Relaxed structures from a DFT study of Ti substituting for Ru at the Σ3 (112)[1-10] symmetric tilt grain boundary in CsCl-type RuAl

They can include metastable forms and reference structures, such as a clean host or a free molecule. Learned potentials proposed many of the starting structures, and made any amorphous part.

A slab (Al88Ru87Ti, net moment 7 μB), relaxed in r2SCAN with the first 24 atoms held:
176
Lattice="8.4373 5.1668 0 -8.4373 5.1668 0 0 0 38.54" pbc="T T F"
Al -1.054 2.571 17.3
Al 3.165 2.571 17.3
Al -1.054 7.738 17.3
Al 3.165 7.738 17.3
Ru -5.272 5.135 17.399
Ru -1.054 5.135 17.399
Ru 3.165 5.136 17.399
Ru 7.383 5.135 17.399
Al 1.055 0.956 18.665
Ru -3.163 3.521 18.657
Ru 1.055 3.522 18.657
Ru 5.274 3.521 18.657
Al -3.163 6.123 18.665
Al 1.055 6.123 18.665
Al 5.274 6.123 18.665
Ru 1.055 8.688 18.657
Ru -5.272 5.139 19.915
Ru -1.054 5.139 19.915
Ru 3.165 5.139 19.915
Ru 7.383 5.139 19.915
Al -1.054 2.576 20.02
Al 3.165 2.576 20.02
Al -1.054 7.743 20.02
Al 3.165 7.743 20.02
Al -3.165 2.478 6.499
Al 1.054 2.477 6.499
Ru -7.38 5.082 6.529
Ru -3.161 5.082 6.529
Ru 1.057 5.082 6.529
Ru 5.276 5.082 6.529
Al -3.165 7.644 6.499
Al 1.054 7.644 6.499
Ru -5.274 3.549 7.522
Ru -1.055 3.548 7.522
Ru 3.163 3.549 7.522
Ru -1.055 8.715 7.522
Al -1.052 0.948 7.648
Al -5.271 6.115 7.648
Al -1.052 6.115 7.648
Al 3.166 6.115 7.648
Ru 1.056 1.722 8.864
Al -3.163 4.295 8.901
Al 1.055 4.295 8.901
Al 5.274 4.295 8.901
Ru -3.162 6.889 8.864
Ru 1.056 6.889 8.864
Ru 5.275 6.889 8.864
Al 1.055 9.462 8.901
Al -1.053 2.616 10.022
Al 3.166 2.616 10.023
Al -1.053 7.783 10.023
Al 3.166 7.783 10.022
Ru -5.272 5.186 10.065
Ru -1.054 5.186 10.065
Ru 3.165 5.186 10.065
Ru 7.383 5.186 10.065
Al 1.056 0.853 11.297
Ru -3.163 3.433 11.286
Ru 1.055 3.433 11.286
Ru 5.274 3.433 11.286
Al -3.163 6.019 11.297
Al 1.056 6.019 11.297
Al 5.275 6.019 11.297
Ru 1.055 8.6 11.286
Ru -1.054 1.73 12.478
Al -5.273 4.315 12.493
Al -1.054 4.315 12.493
Al 3.164 4.315 12.492
Ru -5.272 6.897 12.478
Ru -1.053 6.897 12.478
Ru 3.165 6.897 12.478
Al -1.054 9.482 12.493
Al -3.163 2.567 13.734
Al 1.056 2.567 13.734
Ru -7.383 5.157 13.729
Ru -3.164 5.157 13.729
Ru 1.054 5.157 13.729
Ru 5.273 5.157 13.729
Al -3.163 7.733 13.734
Al 1.056 7.733 13.734
Al -1.056 0.875 14.908
Ru -5.273 3.45 14.921
Ru -1.054 3.45 14.921
Ru 3.165 3.45 14.921
Al -5.275 6.042 14.909
Al -1.056 6.042 14.909
Al 3.163 6.042 14.908
Ru -1.054 8.617 14.921
Al -3.164 4.267 16.141
Al 1.054 4.267 16.142
Al 5.273 4.267 16.141
Al 1.055 9.434 16.141
Ru 1.054 1.68 16.205
Ru -3.165 6.847 16.205
Ru 1.054 6.847 16.205
Ru 5.272 6.847 16.205
Ru 1.054 1.689 21.119
Ru -3.165 6.855 21.116
Ru 1.053 6.856 21.12
Ru 5.272 6.853 21.122
Al -3.164 4.275 21.18
Al 1.053 4.276 21.174
Al 5.273 4.276 21.178
Al 1.055 9.443 21.174
Al -1.057 0.878 22.402
Ru -5.276 3.458 22.399
Ru -1.053 3.457 22.4
Ru 3.162 3.457 22.39
Al -5.272 6.045 22.401
Al -1.06 6.044 22.401
Al 3.162 6.045 22.402
Ru -1.053 8.624 22.39
Al -3.164 2.582 23.588
Al 1.059 2.583 23.593
Ru -7.38 5.171 23.591
Ru -3.165 5.172 23.602
Ru 1.051 5.171 23.589
Ru 5.273 5.174 23.593
Al 1.05 7.749 23.593
Al -3.165 7.751 23.584
Ru -1.05 1.739 24.826
Al -5.277 4.323 24.832
Al -1.05 4.323 24.832
Al 3.16 4.318 24.814
Ru -5.266 6.903 24.824
Ru -1.062 6.904 24.823
Ru 3.16 6.906 24.825
Al -1.051 9.485 24.815
Al 1.064 0.856 26.026
Ru -3.163 3.447 26.039
Ru 5.274 3.453 26.03
Al 1.046 6.023 26.024
Al 5.274 6.034 26.027
Ru 1.051 8.606 26.049
Ru 1.059 3.44 26.05
Al -3.163 6.032 26.053
Al 3.178 2.58 27.248
Ru 3.162 5.17 27.237
Ru 7.385 5.169 27.238
Al -1.066 7.747 27.248
Al -1.065 2.604 27.264
Ru -5.273 5.165 27.268
Ru -1.053 5.165 27.267
Al 3.177 7.771 27.264
Ru 1.042 1.753 28.449
Ru 1.069 6.921 28.448
Al -3.163 4.311 28.481
Al 1.057 4.344 28.515
Al 5.274 4.34 28.482
Ru -3.164 6.879 28.546
Ru 5.274 6.907 28.462
Al 1.054 9.51 28.514
Al -1.063 0.864 29.613
Al -5.355 6.037 29.623
Al -0.971 6.038 29.622
Al 3.173 6.029 29.612
Ru 3.173 3.448 29.666
Ru -5.264 3.471 29.744
Ru -1.063 3.473 29.743
Ru -1.063 8.616 29.666
Al -3.161 2.603 30.872
Al 1.126 2.632 30.876
Al 0.984 7.799 30.876
Al -3.165 8.004 30.869
Ru -7.452 5.252 31.017
Ru 1.121 5.252 31.017
Ru 5.272 5.307 31.002
Ti -3.163 5.437 31.265
Ru -1.009 1.644 31.997
Al 3.209 4.218 32.029
Ru -5.069 6.703 32.006
Ru -1.26 6.704 32.004
Ru 3.12 6.813 31.994
Al -1.103 9.384 32.03
Al -5.546 4.156 32.179
Al -0.784 4.154 32.177
